Relaxed structures: Pbcn Mo2C(010) on C2/c Ta2O5(110)

3 cells of Mo2C(010) on 2 of Ta2O5(110), with [10-1] along [1-10]; the film is strained by +2.3% and −2.8% in the plane and +0.4% along its normal. The learned potential PET-MAD placed the film on the substrate, for up to three pairs of terminations. DFT then relaxed up to 6 Å on each side of the interface, with the rest of the substrate held and the rest of the film rigid, and the same atoms of each slab alone.

The strained slab of Pbcn Mo2C(010) alone (24 C and 48 Mo atoms), relaxed in r2SCAN+rVV10:
72
Lattice="-1.585 6.6548 0 -11.0218 0 0 0 0 24" pbc="T T F"
C -2.672 0.98 6.659
C -6.875 3.198 6.659
C -11.077 5.416 6.659
Mo -9.436 0.717 6.812
Mo -6.921 1.241 6.813
Mo -2.616 2.936 6.812
Mo -11.124 3.46 6.813
Mo -6.819 5.154 6.812
Mo -4.304 5.678 6.813
C -10.279 2.089 8.159
C -3.459 4.307 8.159
C -7.662 6.525 8.159
Mo -4.133 0.737 8.26
Mo -1.203 1.224 8.256
Mo -8.335 2.955 8.26
Mo -5.405 3.442 8.256
Mo -1.515 5.173 8.259
Mo -9.607 5.661 8.256
Mo -9.667 0.749 9.707
Mo -6.691 1.211 9.708
C -4.771 2.09 9.719
Mo -2.848 2.967 9.708
Mo -10.894 3.43 9.708
C -8.973 4.309 9.719
Mo -7.05 5.185 9.708
Mo -4.074 5.648 9.708
C -2.153 6.527 9.719
C -8.179 0.98 11.237
C -1.36 3.198 11.237
C -5.562 5.417 11.237
Mo -4.162 0.809 11.256
Mo -1.176 1.152 11.257
Mo -8.364 3.027 11.256
Mo -5.378 3.37 11.257
Mo -1.544 5.245 11.256
Mo -9.58 5.588 11.257
Mo -9.68 0.81 12.727
Mo -6.679 1.151 12.728
Mo -2.86 3.028 12.727
Mo -10.881 3.37 12.728
Mo -7.063 5.246 12.727
Mo -4.061 5.588 12.728
C -2.669 0.98 12.763
C -6.871 3.198 12.763
C -11.073 5.416 12.763
Mo -4.161 0.745 14.279
Mo -1.179 1.217 14.284
C -10.282 2.09 14.272
Mo -8.364 2.964 14.279
Mo -5.381 3.435 14.284
C -3.463 4.308 14.272
Mo -1.544 5.182 14.279
Mo -9.584 5.653 14.284
C -7.665 6.527 14.272
Mo -9.641 0.736 15.743
Mo -2.822 2.955 15.743
Mo -7.024 5.173 15.743
Mo -6.718 1.22 15.754
C -4.769 2.086 15.793
Mo -10.921 3.438 15.754
C -8.971 4.304 15.793
Mo -4.101 5.656 15.754
C -2.152 6.522 15.793
Mo -3.971 0.719 17.142
Mo -1.369 1.236 17.141
Mo -8.173 2.938 17.142
Mo -5.572 3.454 17.141
Mo -1.354 5.156 17.142
Mo -9.774 5.672 17.141
C -8.188 0.978 17.321
C -1.369 3.196 17.321
C -5.571 5.415 17.321

The interface (24 C, 48 Mo, 80 O and 32 Ta atoms), relaxed in r2SCAN+rVV10:
184
Lattice="-1.585 6.6548 0 -11.0218 0 0 0 0 43.2" pbc="T T F"
O -9.957 6.513 6.824
O -4.446 6.513 6.824
O -8.931 3.45 6.958
O -3.42 3.45 6.958
Ta -8.878 1.623 7.471
Ta -3.367 1.623 7.471
O -11.392 3.926 7.878
O -5.881 3.926 7.878
O -10.588 1.407 7.978
O -5.077 1.407 7.978
Ta -9.732 5.003 8.067
Ta -4.222 5.003 8.067
O -7.684 1.763 8.835
O -2.173 1.763 8.835
O -8.17 5.627 8.915
O -2.66 5.627 8.915
Ta -11.549 2.69 9.3
Ta -6.038 2.69 9.3
O -10.886 5.959 9.391
O -5.375 5.959 9.391
O -9.727 3.523 9.727
O -4.217 3.523 9.727
Ta -12.444 6.007 10.435
Ta -6.933 6.007 10.435
O -11.137 1.186 10.538
O -5.626 1.186 10.538
O -7.01 3.858 10.461
O -1.5 3.858 10.461
O -8.46 1.565 11.458
O -2.949 1.565 11.458
Ta -8.825 3.437 11.505
Ta -3.314 3.437 11.505
O -8.717 5.546 11.557
O -3.206 5.546 11.557
O -11.486 5.787 12.237
O -5.976 5.787 12.237
O -10.363 3.413 12.497
O -4.852 3.413 12.497
Ta -8.113 0.199 12.722
Ta -2.603 0.199 12.722
O -7.607 3.611 13.006
O -2.096 3.611 13.006
O -6.585 0.906 13.475
O -1.074 0.906 13.475
Ta -11.589 4.319 13.758
Ta -6.078 4.319 13.758
O -9.34 1.105 13.984
O -3.829 1.105 13.984
O -9.801 5.385 14.244
O -4.29 5.385 14.244
O -7.046 5.638 14.892
O -1.535 5.638 14.892
Ta -10.869 1.094 15.017
Ta -5.358 1.094 15.017
O -11.229 2.971 15.066
O -5.718 2.971 15.066
O -8.474 3.305 15.922
O -2.963 3.305 15.922
Ta -8.834 5.182 15.971
Ta -3.323 5.182 15.971
O -7.146 0.638 16.096
O -1.635 0.638 16.096
O -9.902 0.891 16.744
O -4.391 0.891 16.744
O -10.363 5.171 17.004
O -4.852 5.171 17.004
Ta -8.113 1.957 17.229
Ta -2.603 1.957 17.229
O -7.607 5.37 17.513
O -2.096 5.37 17.513
O -6.585 2.665 17.982
O -1.074 2.665 17.982
Ta -11.589 6.077 18.265
Ta -6.078 6.077 18.265
O -9.34 2.863 18.491
O -3.829 2.863 18.491
O -8.216 0.489 18.751
O -2.705 0.489 18.751
O -10.97 0.736 19.412
O -5.482 0.734 19.409
Ta -10.872 2.864 19.511
Ta -5.357 2.867 19.505
O -11.223 4.734 19.561
O -5.754 4.732 19.564
O -3.028 5.048 20.41
Ta -7.214 0.222 20.519
Ta -1.73 0.221 20.466
O -7.194 2.447 20.595
O -1.611 2.429 20.564
O -8.575 5.042 20.699
O -4.422 2.768 21.239
O -9.953 2.738 21.291
O -3.299 0.251 21.505
O -8.788 0.252 21.563
Ta -2.528 3.653 21.759
Ta -8.061 3.527 21.875
O -0.565 0.505 22.004
O -6.044 0.652 21.983
O -12.043 4.66 22.341
O -6.53 4.389 22.464
Ta -10.017 1.17 22.724
Ta -4.414 1.251 22.753
O -2.725 2.306 23.082
O -3.496 4.874 23.082
O -8.368 2.265 23.263
O -10.998 2.544 23.779
Ta -10.903 4.377 23.841
Ta -5.157 4.656 23.754
O -9.075 4.812 23.779
O -5.127 2.686 23.946
O -6.056 6.467 24.018
O -9.909 0.216 24.441
C -3.96 6.494 25.802
Mo -8.596 1.25 25.877
C -6.823 2.074 25.948
C -11.024 4.395 25.887
Mo -9.031 5.064 25.946
Mo -0.537 0.519 25.976
Mo -4.933 2.854 26.034
Mo -1.899 3.577 26.085
Mo -5.884 5.865 26.069
C -1.164 2.04 27.197
Mo -3.147 1.234 27.319
Mo -10.229 2.924 27.266
Mo -7.405 3.537 27.301
C -5.404 4.318 27.346
Mo -3.428 5.141 27.34
C -9.624 6.518 27.278
Mo -6.136 0.752 27.396
Mo -11.545 5.613 27.48
Mo -0.593 0.831 28.884
C -4.6 0.974 28.861
Mo -8.649 1.136 28.892
C -8.832 3.208 28.851
Mo -1.766 3.316 28.884
Mo -9.03 5.286 28.938
C -2.022 5.403 28.917
Mo -4.822 3.044 28.96
Mo -5.982 5.554 28.965
Mo -6.095 0.819 30.384
C -10.13 0.99 30.388
Mo -3.137 1.137 30.376
Mo -10.314 3.031 30.365
C -3.288 3.188 30.38
Mo -7.33 3.357 30.369
Mo -3.479 5.246 30.394
C -7.509 5.413 30.396
Mo -11.518 5.595 30.399
Mo -0.583 0.751 31.914
Mo -8.645 1.209 31.915
C -6.715 2.088 31.936
Mo -4.785 2.969 31.914
Mo -1.826 3.427 31.915
C -10.917 4.306 31.936
Mo -8.988 5.187 31.914
Mo -6.028 5.645 31.915
C -4.097 6.525 31.936
Mo -6.085 0.755 33.407
Mo -3.143 1.202 33.411
C -1.204 2.087 33.385
Mo -10.287 2.973 33.407
Mo -7.345 3.42 33.411
C -5.407 4.306 33.385
Mo -3.467 5.191 33.407
Mo -11.548 5.638 33.411
C -9.609 6.524 33.385
Mo -0.665 0.819 34.973
C -4.615 0.98 34.987
Mo -8.565 1.143 34.973
Mo -4.867 3.037 34.973
C -8.818 3.198 34.987
Mo -1.746 3.361 34.973
Mo -9.069 5.255 34.973
C -1.998 5.417 34.987
Mo -5.948 5.579 34.973
Mo -6.256 0.705 36.17
Mo -2.976 1.259 36.172
Mo -10.458 2.923 36.17
Mo -7.178 3.477 36.172
Mo -3.639 5.141 36.17
Mo -11.38 5.695 36.172
C -10.124 0.981 36.508
C -3.304 3.2 36.508
C -7.506 5.418 36.508

The strained slab of Pbcn Mo2C(010) alone (24 C and 48 Mo atoms), relaxed in r2SCAN+rVV10:
72
Lattice="-1.585 6.6548 0 -11.0218 0 0 0 0 24" pbc="T T F"
C -2.474 0.056 6.679
C -6.676 2.274 6.679
C -10.878 4.492 6.679
Mo -0.599 0.767 6.969
Mo -8.551 1.563 6.969
Mo -4.801 2.986 6.969
Mo -1.731 3.781 6.969
Mo -9.003 5.204 6.969
Mo -5.934 6 6.969
C -7.984 0.056 8.178
Mo -6.004 0.895 8.189
Mo -3.145 1.436 8.189
C -1.165 2.274 8.178
Mo -10.207 3.113 8.189
Mo -7.347 3.655 8.189
C -5.367 4.493 8.178
Mo -3.387 5.331 8.189
Mo -11.549 5.873 8.188
C -4.574 1.165 9.742
C -8.777 3.384 9.742
C -1.957 5.602 9.742
Mo -0.58 1.036 9.808
Mo -8.57 1.295 9.808
Mo -4.782 3.254 9.808
Mo -1.75 3.513 9.808
Mo -8.984 5.473 9.808
Mo -5.953 5.731 9.808
Mo -6.056 1.004 11.26
C -10.085 1.165 11.263
Mo -3.093 1.326 11.261
Mo -10.259 3.222 11.26
C -3.266 3.383 11.263
Mo -7.295 3.545 11.261
Mo -3.439 5.44 11.26
C -7.468 5.601 11.263
Mo -11.498 5.763 11.261
C -2.473 0.056 12.812
Mo -0.544 0.936 12.79
Mo -8.606 1.395 12.791
C -6.676 2.274 12.812
Mo -4.746 3.155 12.79
Mo -1.786 3.613 12.791
C -10.878 4.492 12.812
Mo -8.949 5.373 12.79
Mo -5.989 5.831 12.791
C -7.985 0.055 14.261
Mo -6.046 0.94 14.283
Mo -3.104 1.388 14.287
C -1.165 2.273 14.261
Mo -10.248 3.159 14.283
Mo -7.306 3.606 14.287
C -5.367 4.492 14.261
Mo -3.428 5.377 14.283
Mo -11.508 5.824 14.287
Mo -0.626 1.005 15.849
Mo -8.526 1.328 15.849
Mo -4.828 3.223 15.849
Mo -1.706 3.546 15.849
Mo -9.03 5.441 15.849
Mo -5.909 5.765 15.849
C -4.576 1.166 15.863
C -8.779 3.384 15.863
C -1.959 5.602 15.863
Mo -6.217 0.89 17.046
Mo -2.937 1.445 17.048
Mo -10.419 3.109 17.046
Mo -7.139 3.663 17.048
Mo -3.6 5.327 17.046
Mo -11.341 5.881 17.048
C -10.085 1.167 17.384
C -3.265 3.385 17.384
C -7.467 5.604 17.384
